Relaxed point defects in La3SbO7 (Cmcm)

Each is one defect in a periodic cell, named by the atoms that it adds and removes. Nearby atoms may have rearranged, and its site needn't be the most stable one. Unless it was free, the lattice is the bulk crystal's, which may come from another functional.

O in place of one La atom (La17O43Sb6, charge -1), loosely relaxed in r2SCAN:
66
Lattice="5.5898 -3.8094 7.7646 -5.5898 -3.8094 7.7646 0 -7.6188 -7.7646" pbc="T T T"
La -0.024 -7.555 -3.823
La 2.546 -9.847 -1.994
O -1.499 -7.803 -1.963
La -2.55 -9.894 -1.947
O 1.422 -7.81 -1.901
O -0.045 -3.133 -1.928
O 4.233 -9.033 -0.293
O 1.487 -4.95 -0.274
O -1.374 -5.154 -0.248
Sb -0.024 -3.726 0.003
O -1.272 -10.031 0.123
O -4.19 -9.268 0.143
La -0.108 -7.881 0.084
O 1.476 -10.134 0.256
O -3.667 -9.573 1.488
O -4.086 -10.936 1.816
O -0.031 -11.992 1.939
La 3.021 -9.25 1.946
O 1.483 -7.494 1.926
La 2.524 -5.395 1.908
O 0.005 -4.302 1.929
O 4.188 -11.301 1.961
O -1.359 -7.438 1.962
La -2.568 -5.53 1.965
O 1.56 -10.269 3.634
O 4.225 -6.072 3.631
O -1.39 -2.323 3.646
O 1.333 -2.214 3.553
O -4.223 -6.212 3.653
La -0.114 -7.839 3.837
Sb -0.002 -3.726 3.847
Sb 5.543 -7.579 3.887
O 1.369 -13.109 4.003
Sb 0.114 -11.582 3.957
O -1.123 -10.086 4.007
O -1.376 -12.879 4.135
O 1.468 -5.032 4.094
O 4.02 -8.825 4.194
O -1.425 -5.083 4.161
O -4.441 -9.068 4.275
La 2.984 -6.082 5.744
La -2.729 -9.786 5.752
O 1.377 -7.813 5.808
O -1.524 -7.743 5.772
La -3.069 -6.027 5.834
O 4.074 -4 5.81
O -4.172 -3.948 5.825
O 0.082 -3.23 5.785
O 0.573 -11.412 5.935
La 2.591 -9.814 5.882
O 1.351 -5.291 7.475
O -1.409 -5.205 7.487
La -0.046 -7.61 7.722
La 5.477 -3.91 7.69
Sb 0.029 -3.848 7.727
Sb -0.019 -11.438 7.842
O -1.346 -9.97 7.808
O 4.145 -6.166 7.992
O 1.388 -10.097 8.073
O -4.299 -6.024 8.06
O 1.444 -7.511 9.632
O -0.345 -11.848 9.735
O -1.553 -7.382 9.658
La 2.543 -5.43 9.677
La -2.503 -5.257 9.691
La -0.016 -7.665 11.591

O in place of one La atom (La17O43Sb6, charge -3), loosely relaxed in r2SCAN:
66
Lattice="5.5898 -3.8094 7.7646 -5.5898 -3.8094 7.7646 0 -7.6188 -7.7646" pbc="T T T"
La -0.018 -7.758 -3.91
Sb 0.009 -3.844 -3.852
La -2.552 -9.881 -1.858
O -1.414 -7.847 -1.923
O 1.471 -7.792 -1.933
O -0.082 -3.287 -1.887
La 2.622 -9.788 -1.835
O -4.004 -8.615 -0.337
O 4.085 -8.64 -0.28
O -1.32 -5.441 -0.238
O 1.37 -5.378 -0.237
Sb 0.014 -11.426 0.03
La 0.013 -7.599 0.036
Sb -0.005 -3.955 0.036
O 1.456 -10.088 0.313
O -1.331 -9.992 0.312
O 1.493 -2.727 0.336
La -3.048 -9.191 1.94
O 1.471 -7.453 1.934
O 0.013 -11.991 1.966
La 3.155 -9.137 2.002
O -1.505 -7.416 2
La -2.55 -5.3 1.96
La 2.562 -5.338 2.017
O -0.002 -4.506 1.986
O 3.999 -11.22 2.187
O -3.891 -11.23 2.336
O -1.318 -9.919 3.638
O 1.424 -9.947 3.637
O 3.956 -6.635 3.564
O -4.404 -6.089 3.636
O -1.386 -2.482 3.639
O 1.391 -2.534 3.621
Sb 0.031 -11.337 3.886
La 0.006 -7.615 3.904
Sb -0.012 -3.892 3.93
O -1.361 -12.714 4.194
O 1.425 -12.729 4.168
O 4.422 -9.224 4.193
O -3.997 -8.77 4.228
O 1.262 -5.395 4.168
O -1.431 -5.262 4.175
O 3.466 -4.046 4.777
O -3.911 -3.99 5.559
O 0.025 -10.72 5.831
O 1.555 -7.833 5.839
La -3.136 -6.068 5.839
La 2.582 -9.966 5.86
La -2.512 -9.878 5.853
O -1.451 -7.761 5.871
La 3.045 -6.088 5.866
O 0.031 -3.252 5.853
O 4.348 -3.958 6
O 1.376 -5.226 7.492
O -1.436 -5.133 7.516
Sb 0.034 -11.275 7.788
La 0.01 -7.629 7.796
O -1.316 -9.83 8.08
O 1.359 -9.804 8.067
O 4.014 -6.634 8.139
O 0.101 -11.987 9.695
O -1.411 -7.439 9.712
La -2.613 -5.413 9.701
La 2.638 -5.329 9.655
O 1.47 -7.374 9.753
La 0.104 -7.38 11.689

O in place of one La atom (La17O43Sb6, charge -2, atomic moments summing to 0.9 μB), loosely relaxed in r2SCAN:
66
Lattice="5.5898 -3.8094 7.7646 -5.5898 -3.8094 7.7646 0 -7.6188 -7.7646" pbc="T T T"
La -0.038 -7.522 -3.763
La 2.531 -9.868 -1.957
O -1.48 -7.748 -1.963
O -0.086 -3.184 -1.926
O 1.452 -7.815 -1.843
La -2.527 -9.869 -1.724
O 4.228 -9.063 -0.267
O -1.434 -5.175 -0.243
O 1.364 -5.099 -0.239
Sb -0.058 -3.736 0.012
La -0.118 -7.496 0.061
O -0.926 -9.822 0.153
O 1.787 -10.533 0.334
O -3.22 -10.921 0.923
La 3.065 -9.204 1.941
O 1.465 -7.5 1.922
La 2.519 -5.389 1.929
O -0.05 -4.304 1.949
O -0.042 -12.054 1.951
O 4.264 -11.275 2.008
O -4.08 -10.891 1.958
O -1.377 -7.336 1.969
La -2.602 -5.469 2.003
O 1.41 -10.093 3.596
O 4.18 -6.2 3.621
O 1.301 -2.227 3.587
O -1.352 -10.088 3.685
O -4.252 -6.191 3.681
O -1.435 -2.355 3.737
La -0.138 -7.902 3.782
Sb -0.003 -11.473 3.914
Sb 5.565 -7.631 3.883
Sb -0.025 -3.739 3.884
O 1.489 -5.008 4.105
O -1.384 -12.903 4.156
O 1.383 -12.851 4.159
O 4.106 -8.987 4.165
O -1.405 -5.136 4.193
O -4.366 -9.055 4.334
O 1.437 -7.822 5.745
O -0.053 -10.813 5.834
La 2.47 -9.891 5.843
La -2.605 -9.847 5.77
O -1.504 -7.782 5.836
La 2.983 -6.069 5.781
O -4.163 -3.952 5.796
O 4.123 -3.98 5.832
O 0.173 -3.281 5.824
La -3.059 -6.03 5.86
O 1.376 -12.645 7.296
O 1.233 -5.478 7.508
O -1.494 -5.024 7.457
La -0.056 -15.093 7.676
La 0.025 -7.662 7.743
Sb -0.016 -11.399 7.79
Sb 0.084 -3.863 7.766
O -1.48 -10.065 8.005
O 1.266 -9.88 8.036
O 4.123 -6.172 8.02
O -4.274 -6.111 8.061
O -0.176 -11.942 9.712
O -1.494 -7.423 9.655
La -2.514 -5.357 9.746
La 2.547 -5.332 9.712
O 1.472 -7.426 9.755
La 0.018 -7.62 11.633

O in place of one Sb atom (La18O43Sb5, charge -1), loosely relaxed in r2SCAN:
66
Lattice="5.5898 -3.8094 7.7646 -5.5898 -3.8094 7.7646 0 -7.6188 -7.7646" pbc="T T T"
La 0.032 -7.562 -3.858
Sb 0.004 -3.835 -3.856
La -2.494 -9.897 -2.017
La 2.522 -9.967 -1.896
O -1.456 -7.797 -1.929
O 1.517 -7.833 -1.93
O 0.033 -3.219 -1.928
O -4.124 -8.758 -0.293
O 1.181 -5.373 -0.268
O -1.579 -5.058 -0.267
O 4.039 -9.573 -0.222
Sb -0.027 -11.4 0.004
La 5.427 -11.371 0.007
La 0.039 -7.616 0.004
Sb -0.032 -3.833 -0.001
O -1.579 -10.18 0.268
O 1.18 -9.858 0.27
La 3.147 -9.12 1.835
O 0.038 -12.018 1.929
O -4.16 -11.22 1.917
O -1.451 -7.443 1.945
O 1.521 -7.399 1.929
La 2.517 -5.267 1.897
O -0.084 -4.402 1.949
La -3.08 -9.147 2.038
La -2.501 -5.346 2.014
O 4.087 -11.283 2.088
O -1.414 -10.034 3.539
O 1.39 -9.981 3.519
O -4.164 -6.275 3.601
O 4.212 -6.246 3.61
O -1.416 -2.432 3.599
O 1.366 -2.419 3.576
Sb 0.007 -11.402 3.859
La 0.046 -7.683 3.852
Sb -0.007 -3.807 3.883
O -1.368 -12.808 4.152
O 1.433 -12.767 4.165
O -4.197 -9.06 4.245
O 4.178 -9.018 4.225
O 1.348 -5.213 4.186
O -1.446 -5.147 4.169
O 0.013 -10.67 5.695
La 2.511 -9.902 5.726
O -1.498 -7.758 5.672
O 4.129 -4.079 5.69
La -3.054 -6.057 5.836
La 3.041 -6.118 5.813
O -0.074 -3.211 5.818
La -2.439 -9.923 5.93
O 1.433 -7.831 5.855
O -4.125 -3.942 5.901
O 1.543 -4.949 7.445
O -1.288 -5.312 7.507
O 0.688 -11.45 7.769
La -0.159 -7.656 7.754
O -1.545 -9.466 7.986
O 4.299 -6.112 8.021
O 1.518 -10.371 8.059
O -4.051 -6.475 8.082
O 1.468 -7.485 9.63
La 2.539 -5.369 9.694
La -2.546 -5.309 9.716
O 0.012 -12.19 9.837
O -1.458 -7.35 9.835
La -0.012 -7.611 11.648

O in place of one Sb atom (La18O43Sb5, charge -3), loosely relaxed in r2SCAN:
66
Lattice="5.5898 -3.8094 7.7646 -5.5898 -3.8094 7.7646 0 -7.6188 -7.7646" pbc="T T T"
La -0.023 -7.512 -3.845
Sb -0.03 -3.857 -3.837
La -2.491 -9.968 -2.035
La 2.525 -9.925 -1.893
O -1.474 -7.83 -1.899
O 1.488 -7.804 -1.93
O -0.002 -3.202 -1.907
O -4.124 -9.24 -0.296
O 4.019 -9.514 -0.247
O 1.13 -5.381 -0.238
O -1.602 -5.038 -0.235
Sb -0.016 -11.382 0.012
La 5.432 -11.263 -0.008
La 0.014 -7.617 0.031
Sb -0.06 -3.819 0.014
O -1.561 -10.191 0.262
O 1.186 -9.842 0.278
O -3.56 -7.045 0.402
O 0.059 -12.053 1.917
La 3.209 -9.053 1.85
O 1.54 -7.379 1.919
La 2.477 -5.22 1.902
O -4.199 -11.243 1.96
La -3.159 -9.089 1.984
La -2.546 -5.414 2.008
O -0.157 -4.373 1.97
O 4.068 -11.24 2.054
O -1.375 -7.44 2.079
O -1.467 -10.103 3.37
O 1.445 -10.018 3.426
O -4.241 -6.215 3.637
O 4.158 -6.249 3.628
O 1.459 -2.493 3.565
O -1.266 -2.213 3.599
Sb 0.003 -11.373 3.839
La 0.097 -7.924 3.851
Sb -0.026 -3.756 3.883
O -1.364 -12.782 4.179
O 1.433 -12.749 4.176
O 1.222 -5.256 4.197
O -1.664 -4.822 4.22
O -4.158 -8.984 4.312
O 4.145 -9.024 4.34
O -0.048 -10.43 5.536
O -1.484 -7.7 5.615
O 4.089 -4.066 5.676
La 2.451 -9.969 5.831
La -3.103 -6.073 5.821
La 3.02 -6.119 5.819
O -0.018 -3.183 5.826
La -2.428 -9.904 5.892
O 1.439 -7.838 5.939
O -4.171 -3.991 5.881
O 1.083 -11.662 7.362
O -1.305 -5.283 7.492
O 1.533 -4.958 7.456
La -0.207 -7.557 7.742
O -1.586 -9.357 7.97
O 4.286 -6.092 8.028
O -4.039 -6.516 8.106
O 1.477 -7.489 9.615
La -2.542 -5.254 9.748
La 2.56 -5.343 9.712
O -0.019 -12.18 9.902
O -1.466 -7.316 9.857
La -0.025 -7.678 11.646

O in place of one Sb atom (La18O43Sb5, charge -5), loosely relaxed in r2SCAN:
66
Lattice="5.5898 -3.8094 7.7646 -5.5898 -3.8094 7.7646 0 -7.6188 -7.7646" pbc="T T T"
Sb -0.016 -3.841 -3.851
La 0.074 -7.384 -3.81
O -1.386 -7.796 -2.061
La 2.472 -9.995 -1.894
La -2.583 -9.846 -1.946
O -0.01 -3.19 -1.916
O 1.504 -7.828 -1.844
O -3.514 -8.224 -0.424
O -4.306 -9.441 -0.304
O -1.281 -5.306 -0.256
O 1.405 -5.183 -0.289
O 3.936 -9.6 -0.2
Sb -0.078 -11.384 0.013
La 5.478 -11.297 0.007
La -0.063 -7.643 -0.007
Sb 0.008 -3.839 -0.004
O -1.47 -10.011 0.273
O 1.211 -9.922 0.277
O -0.074 -12.023 1.931
La 3.153 -9.119 1.883
La -3.225 -9.031 1.874
O -1.523 -7.378 1.915
O 1.446 -7.431 1.928
La 2.552 -5.346 1.912
La -2.523 -5.206 1.919
O -4.13 -11.203 1.967
O 0.074 -4.391 1.956
O 4.137 -11.311 2.093
O 1.421 -10.079 3.448
O -1.439 -9.97 3.457
O -1.647 -2.734 3.534
O -4.188 -6.243 3.618
O 4.2 -6.217 3.636
O 1.154 -2.222 3.608
La -0.086 -7.813 3.82
Sb -0.05 -11.366 3.865
Sb -0.026 -3.801 3.89
O 1.316 -12.806 4.162
O -1.492 -12.732 4.179
O -1.208 -5.372 4.181
O 1.581 -4.879 4.25
O -4.183 -9.019 4.304
O 4.136 -8.971 4.31
O 1.407 -7.755 5.646
O -0.025 -10.639 5.654
O -1.503 -7.823 5.749
La -3.034 -6.111 5.818
La 3.008 -6.124 5.807
O -4.108 -4.052 5.754
O 4.14 -4.082 5.786
O -0.136 -3.199 5.821
La 2.38 -9.952 5.926
La -2.39 -9.986 5.956
O -1.454 -5.157 7.494
O 1.447 -5.003 7.466
La -0.047 -7.865 7.807
O 1.607 -9.359 8.004
O -1.534 -9.605 8.053
O 4.091 -6.378 8.081
O -4.223 -6.232 8.052
La -2.608 -5.31 9.734
O -1.538 -7.36 9.834
O 1.383 -7.335 9.816
La 2.473 -5.309 9.752
O -0.033 -12.166 9.878
La -0.022 -7.66 11.669

O in place of one Sb atom (La18O43Sb5, charge -2, atomic moments summing to 0.9 μB), loosely relaxed in r2SCAN:
66
Lattice="5.5898 -3.8094 7.7646 -5.5898 -3.8094 7.7646 0 -7.6188 -7.7646" pbc="T T T"
La -0.014 -7.476 -3.842
Sb -0.011 -3.848 -3.838
La -2.463 -9.956 -2.066
La 2.541 -9.901 -1.904
O -1.488 -7.824 -1.903
O 1.499 -7.792 -1.948
O -0.016 -3.206 -1.913
O -4.242 -9.102 -0.334
O 4.041 -9.533 -0.238
O 1.156 -5.364 -0.249
O -1.601 -5.077 -0.24
Sb -0.016 -11.374 0.006
La 5.425 -11.332 -0.004
La 0.031 -7.609 0.001
Sb -0.064 -3.832 0.007
O -1.556 -10.143 0.248
O 1.205 -9.85 0.275
La 3.202 -9.055 1.842
O 0.041 -12.018 1.919
O 1.53 -7.377 1.894
La 2.499 -5.227 1.903
O -4.174 -11.23 1.954
La -3.104 -9.123 2.023
O -1.417 -7.435 2.019
La -2.547 -5.386 2.021
O -0.16 -4.386 1.961
O 4.073 -11.238 2.056
O -1.416 -10.042 3.478
O 1.429 -9.987 3.47
O 1.524 -2.601 3.546
O 4.148 -6.286 3.615
O -4.245 -6.196 3.63
O -1.227 -2.215 3.6
Sb 0.021 -11.387 3.848
La 0.094 -7.808 3.832
Sb -0.01 -3.78 3.879
O 1.442 -12.786 4.142
O -1.363 -12.784 4.154
O 1.174 -5.339 4.176
O -1.669 -4.822 4.216
O 4.187 -9.05 4.309
O -4.127 -8.966 4.308
O 0.034 -10.625 5.638
O -1.475 -7.7 5.633
O 4.093 -4.069 5.671
La 2.492 -9.926 5.752
La -3.099 -6.063 5.828
La 3.008 -6.106 5.815
O -0.001 -3.19 5.818
La -2.409 -9.905 5.912
O 1.444 -7.849 5.911
O -4.155 -3.951 5.912
O -1.32 -5.259 7.492
O 1.51 -4.986 7.462
O 0.793 -11.662 7.69
La -0.177 -7.549 7.741
O -1.551 -9.38 7.977
O 4.27 -6.113 8.021
O 1.838 -10.796 8.083
O -4.064 -6.492 8.093
O 1.487 -7.482 9.618
La -2.548 -5.292 9.732
La 2.563 -5.342 9.693
O -1.439 -7.326 9.837
O 0.019 -12.215 9.911
La -0.018 -7.637 11.642

O in place of one Sb atom (La18O43Sb5, charge -4, atomic moments summing to 0.9 μB), loosely relaxed in r2SCAN:
66
Lattice="5.5898 -3.8094 7.7646 -5.5898 -3.8094 7.7646 0 -7.6188 -7.7646" pbc="T T T"
La 0.073 -7.423 -3.809
Sb 0.002 -3.839 -3.849
La -2.562 -9.846 -2.015
O -1.421 -7.786 -1.998
La 2.464 -10.024 -1.893
O 1.508 -7.856 -1.875
O 0.06 -3.188 -1.919
O -3.638 -8.115 -0.299
O 1.268 -5.332 -0.269
O -1.428 -5.125 -0.275
O 3.948 -9.658 -0.181
Sb -0.083 -11.368 0.002
La 5.42 -11.406 0.028
La 0 -7.58 0.001
Sb 0.013 -3.827 -0.008
O -1.597 -10.112 0.25
O 1.125 -9.83 0.266
O -0.039 -12.003 1.925
O -4.156 -11.232 1.926
La -3.208 -9.083 1.942
La 3.167 -9.098 1.898
O -1.511 -7.41 1.888
La -2.54 -5.265 1.942
La 2.527 -5.312 1.914
O 0.021 -4.394 1.946
O 1.468 -7.413 1.976
O 4.118 -11.303 2.141
O -1.434 -9.975 3.455
O 1.42 -10.05 3.46
O -1.648 -2.722 3.539
O -4.164 -6.244 3.627
O 4.221 -6.21 3.638
O 1.16 -2.237 3.597
La -0.075 -7.808 3.825
Sb -0.038 -11.362 3.866
Sb -0.028 -3.806 3.879
O 1.337 -12.8 4.149
O -1.476 -12.73 4.172
O -1.218 -5.373 4.168
O -4.187 -9.054 4.294
O 4.141 -8.954 4.314
O 1.568 -4.893 4.251
O -0.016 -10.642 5.657
O -1.52 -7.843 5.735
O 1.393 -7.736 5.715
O 4.158 -4.078 5.735
La -2.989 -6.088 5.824
La 3.035 -6.118 5.799
O -4.089 -4.009 5.84
O -0.168 -3.197 5.807
La -2.402 -10.01 5.934
La 2.396 -9.895 5.883
O 1.209 -13.096 7.403
O 1.536 -4.864 7.438
O -1.351 -5.242 7.502
La -0.078 -7.915 7.799
O -1.587 -9.607 8.042
O 1.543 -9.529 8.023
O 4.247 -6.179 8.043
O -4.079 -6.385 8.07
O 1.413 -7.357 9.74
La -2.561 -5.312 9.723
La 2.473 -5.306 9.725
O -0.014 -12.166 9.88
O -1.502 -7.371 9.863
La -0.001 -7.668 11.667

La in place of one O atom (La19O41Sb6, charge +1), loosely relaxed in r2SCAN:
66
Lattice="5.5898 -3.8094 7.7646 -5.5898 -3.8094 7.7646 0 -7.6188 -7.7646" pbc="T T T"
La -0.044 -7.712 -3.837
Sb -0.016 -4.218 -3.849
O -0.043 -3.337 -2.05
La -2.53 -9.981 -1.919
La 2.447 -9.917 -1.885
O 1.498 -7.828 -1.879
O -1.496 -7.901 -1.84
O -4.236 -9.395 -0.279
O 4.111 -9.357 -0.264
O -1.375 -5.223 -0.3
O 1.314 -5.228 -0.3
Sb -0.031 -3.811 -0.071
Sb -0.029 -11.357 0.042
La 0.037 -7.596 -0.012
La -0.047 -0.117 0.026
O 1.302 -9.945 0.343
O -1.463 -10.06 0.354
O 4.05 -11.333 1.946
O 1.587 -7.377 1.944
La -2.319 -5.382 1.934
La 2.351 -5.147 1.939
O -0.05 -4.309 1.93
O 0.011 -12.023 1.955
O -4.187 -11.229 1.969
La 2.964 -9.25 1.978
La -2.995 -9.099 1.967
O -1.301 -7.476 1.973
O -3.85 -6.592 3.472
O -1.385 -9.999 3.63
O 4.048 -5.863 3.579
O 1.435 -2.493 3.581
O -1.355 -2.319 3.618
O 1.333 -9.974 3.664
Sb -0.019 -11.387 3.883
La 0.079 -7.704 3.863
Sb -0.036 -3.765 3.917
O -1.443 -12.757 4.173
O 1.368 -12.79 4.163
O -4.204 -9.354 4.191
O 4.129 -9.381 4.229
O 1.227 -5.253 4.181
O -1.52 -4.996 4.208
O -1.48 -7.704 5.695
La -3.151 -6.06 5.657
La 3.045 -6.052 5.699
O -4.227 -4.011 5.726
O 4.074 -3.972 5.827
O -0.026 -10.981 5.882
La 2.517 -9.954 5.948
La -2.517 -9.868 5.899
O 1.461 -7.804 5.885
O -0.007 -3.153 5.859
O -1.434 -5.114 7.438
La -0.153 -7.166 7.524
O 1.367 -5.111 7.472
Sb -0.004 -11.821 7.709
O 4.174 -6.235 7.949
O -1.484 -9.549 7.991
O -4.218 -6.25 7.972
O 1.781 -10.442 8.177
La 0.044 -9.59 9.68
O 1.421 -7.593 9.68
O -1.419 -7.307 9.689
La 2.549 -5.461 9.689
La -2.611 -5.28 9.68
La -0.155 -7.18 11.819

La in place of one O atom (La19O41Sb6, charge +3), relaxed in r2SCAN:
66
Lattice="5.5898 -3.8094 7.7646 -5.5898 -3.8094 7.7646 0 -7.6188 -7.7646" pbc="T T T"
La -0.026 -8.245 -4.097
La -2.601 -9.852 -1.971
O 1.437 -7.666 -2.048
La -0.019 -5.723 -2.037
La 2.618 -9.9 -1.949
O -1.41 -7.689 -1.931
O 0.027 -3.105 -1.833
O -4.21 -9.079 -0.277
O 4.153 -8.964 -0.294
O -1.367 -4.949 -0.32
O 1.481 -4.909 -0.347
Sb 0.041 -3.539 0.147
La 0.024 -8.122 0.21
O -1.41 -10.126 0.284
O 1.394 -10.123 0.278
O -0.012 -12.056 1.896
La -3.06 -9.208 1.893
O -1.473 -7.509 1.894
O 1.495 -7.473 1.869
La 2.578 -5.351 1.918
La -2.509 -5.315 1.88
O 0.056 -4.398 1.936
O 4.137 -11.266 2.007
La 3.114 -9.178 2.046
O -4.146 -11.226 2.071
O -1.482 -10.103 3.606
O 1.289 -9.999 3.563
O 4.307 -6.055 3.552
O -4.122 -5.855 3.58
O -1.408 -2.589 3.564
O 1.419 -2.55 3.591
Sb -0.025 -11.445 3.817
La -0.001 -7.558 3.891
Sb 0.026 -3.956 3.912
O 1.428 -12.758 4.137
O -1.329 -5.347 4.128
O 1.421 -5.326 4.136
O -1.363 -12.859 4.154
O 3.948 -8.767 4.285
O -1.523 -7.845 5.737
O -0.002 -10.902 5.803
La 2.3 -9.93 5.773
O 1.404 -7.826 5.838
La 3.114 -6.175 5.793
La -3.038 -6.043 5.85
O 4.111 -3.996 5.819
O -4.101 -3.936 5.84
O -0.012 -3.221 5.802
La -2.278 -9.975 5.913
O 1.39 -5.265 7.424
O -1.371 -5.276 7.453
La -0.008 -15.185 7.722
Sb 0.009 -3.905 7.704
Sb 0.022 -11.46 7.764
La -0.006 -7.564 7.763
O 1.45 -10.121 8.036
O -1.304 -9.998 8.037
O -4.2 -5.969 8.123
O 4.212 -6.036 8.111
O 1.478 -7.41 9.614
La 2.476 -5.328 9.636
O -0.014 -12.013 9.653
O -1.484 -7.407 9.68
La -2.479 -5.323 9.696
Sb 0.163 -11.143 11.483
La 0.022 -7.573 11.615

La in place of one O atom (La19O41Sb6, charge +5), relaxed in r2SCAN:
66
Lattice="5.5898 -3.8094 7.7646 -5.5898 -3.8094 7.7646 0 -7.6188 -7.7646" pbc="T T T"
La -0.056 -8.252 -4.128
O 1.472 -7.611 -2.061
O 0.048 -3.179 -2.053
La -2.618 -9.87 -1.955
La 2.561 -9.83 -1.958
O -1.384 -7.635 -1.962
La 0.063 -5.775 -2.031
O 1.487 -4.844 -0.395
O 4.121 -8.909 -0.286
O -1.33 -5.006 -0.339
O -4.269 -9.147 -0.231
Sb 0.011 -3.548 0.117
La 0.022 -8.125 0.222
O -1.418 -10.116 0.293
O 1.386 -10.124 0.266
O 0.009 -12.038 1.917
La -3.064 -9.115 1.943
O -1.382 -7.501 1.881
O 1.549 -7.455 1.858
La -2.481 -5.405 1.898
La 2.527 -5.283 1.881
O 0.015 -4.379 1.911
O 4.102 -11.334 1.959
La 3.051 -9.253 1.952
O -4.174 -11.158 2.11
O 4.347 -5.725 3.535
O -1.412 -10.004 3.635
O 1.349 -9.956 3.614
O -3.817 -7.165 3.612
O -1.437 -2.591 3.569
O 1.391 -2.549 3.57
Sb 0.005 -11.379 3.821
La 0.029 -7.578 3.905
Sb -0.006 -3.951 3.906
O 1.413 -12.74 4.146
O -1.375 -5.349 4.111
O 1.383 -5.324 4.113
O -1.388 -12.758 4.158
O 4.158 -8.628 4.155
O -4.11 -3.981 5.705
O 0.062 -10.893 5.838
La 2.329 -9.896 5.846
O -1.442 -7.839 5.825
La 3.016 -6.035 5.822
O -0.015 -3.23 5.802
La -2.196 -9.969 5.939
O 1.475 -7.807 5.865
La -3.013 -6.093 5.854
O 4.077 -3.902 5.857
O -1.393 -5.256 7.458
O 1.36 -5.287 7.468
La -0.008 -15.169 7.716
Sb -0.009 -3.897 7.716
Sb 0.025 -11.476 7.795
La -0.024 -7.547 7.811
O 4.171 -6.076 8.008
O 1.53 -10.247 8.106
O -1.232 -9.96 8.085
O -4.269 -5.941 8.053
O -1.544 -7.314 9.649
O -0.104 -12.018 9.735
La 2.477 -5.419 9.663
La -2.519 -5.242 9.668
O 1.452 -7.557 9.78
Sb -0.142 -11.034 11.442
La -0.088 -7.285 11.661

La in place of one O atom (La19O41Sb6, charge +2, atomic moments summing to 0.8 μB), loosely relaxed in r2SCAN:
66
Lattice="5.5898 -3.8094 7.7646 -5.5898 -3.8094 7.7646 0 -7.6188 -7.7646" pbc="T T T"
Sb -0.017 -4.195 -3.886
La -0.021 -7.697 -3.84
O -0.022 -3.349 -2.059
La -2.498 -9.942 -1.901
La 2.468 -9.928 -1.894
O -1.51 -7.858 -1.877
O 1.474 -7.847 -1.881
O -4.206 -9.323 -0.283
O 4.173 -9.313 -0.28
O -1.376 -5.229 -0.286
O 1.358 -5.21 -0.282
Sb -0.019 -3.814 -0.072
La -0.019 -7.638 -0.006
La -0.017 -0.083 0.022
Sb -0.017 -11.322 0.052
O -1.396 -9.96 0.34
O 1.36 -9.959 0.343
O -4.127 -11.272 1.945
O 4.092 -11.272 1.937
La -2.34 -5.32 1.945
O -0.024 -4.315 1.931
O -0.021 -12.019 1.954
La -3.026 -9.142 1.968
La 2.995 -9.149 1.967
O -1.432 -7.434 1.973
O 1.413 -7.431 1.964
La 2.301 -5.308 1.96
O -3.983 -6.4 3.515
O 3.953 -6.357 3.525
O -1.38 -9.949 3.646
O 1.344 -9.947 3.642
O -1.389 -2.378 3.609
O 1.402 -2.437 3.603
Sb -0.017 -11.342 3.868
La -0.007 -7.698 3.88
Sb -0.02 -3.772 3.92
O -1.426 -12.729 4.172
O 1.39 -12.733 4.167
O -4.181 -9.334 4.203
O 4.148 -9.342 4.205
O 1.315 -5.195 4.183
O -1.419 -5.123 4.189
La -3.133 -6.06 5.697
La 3.088 -6.06 5.703
O -4.175 -3.975 5.735
O 4.127 -3.973 5.743
O -0.011 -10.931 5.867
La -2.548 -9.905 5.89
La 2.518 -9.916 5.891
O 1.461 -7.76 5.863
O -1.487 -7.748 5.85
O -0.009 -3.151 5.859
La -0.019 -7.062 7.526
O -1.424 -5.078 7.459
O 1.388 -5.08 7.464
Sb -0.014 -11.747 7.685
O -4.234 -6.219 7.953
O 4.181 -6.237 7.957
O -1.555 -10.287 8.102
O 1.539 -10.291 8.112
La -0.017 -9.505 9.731
O -1.441 -7.504 9.656
O 1.408 -7.507 9.674
La -2.627 -5.378 9.683
La 2.595 -5.38 9.689
La -0.025 -7.075 11.843

La in place of one O atom (La19O41Sb6, charge +4, atomic moments summing to 0.6 μB), relaxed in r2SCAN:
66
Lattice="5.5898 -3.8094 7.7646 -5.5898 -3.8094 7.7646 0 -7.6188 -7.7646" pbc="T T T"
La -0.024 -8.26 -4.119
O 1.461 -7.655 -2.054
La -2.605 -9.853 -1.967
La 2.612 -9.878 -1.959
O -1.4 -7.657 -1.961
La 0.026 -5.768 -2.039
O 0.05 -3.162 -1.929
O 1.47 -4.923 -0.365
O 4.173 -8.962 -0.261
O -1.354 -4.979 -0.347
O -4.207 -9.101 -0.236
Sb 0.03 -3.559 0.126
La 0.016 -8.115 0.22
O -1.41 -10.115 0.294
O 1.393 -10.114 0.271
O 0.002 -12.045 1.902
La -3.039 -9.212 1.926
O -1.457 -7.514 1.902
O 1.504 -7.471 1.864
La -2.51 -5.343 1.88
La 2.539 -5.32 1.912
O 0.032 -4.395 1.923
O 4.132 -11.283 1.995
La 3.08 -9.211 1.988
O -4.146 -11.228 2.07
O -1.457 -10.097 3.63
O 1.317 -9.993 3.586
O -4.123 -6.048 3.567
O 4.235 -5.91 3.571
O -1.418 -2.587 3.561
O 1.416 -2.566 3.581
Sb -0.005 -11.441 3.825
La 0.004 -7.563 3.896
Sb 0.006 -3.956 3.91
O 1.436 -12.765 4.135
O -1.355 -5.344 4.119
O 1.386 -5.333 4.134
O -1.349 -12.859 4.152
O 4.054 -8.64 4.203
O 0.036 -10.92 5.827
La 2.313 -9.907 5.798
O -1.517 -7.858 5.753
O 1.422 -7.821 5.842
La 3.052 -6.108 5.819
La -3.027 -6.048 5.841
O 4.105 -3.965 5.838
O -4.102 -3.941 5.803
O -0.017 -3.219 5.802
La -2.232 -9.994 5.946
O 1.382 -5.264 7.437
O -1.372 -5.268 7.457
La 0.002 -15.18 7.718
Sb 0.004 -3.896 7.709
Sb 0.047 -11.471 7.795
La -0.013 -7.56 7.778
O 1.478 -10.142 8.04
O -1.276 -10.014 8.085
O 4.209 -6.054 8.058
O -4.216 -5.987 8.086
La 2.481 -5.357 9.643
O 0.019 -12.019 9.727
O -1.493 -7.39 9.662
O 1.47 -7.443 9.652
La -2.479 -5.315 9.686
Sb -0.037 -11.079 11.492
La 0.001 -7.516 11.625
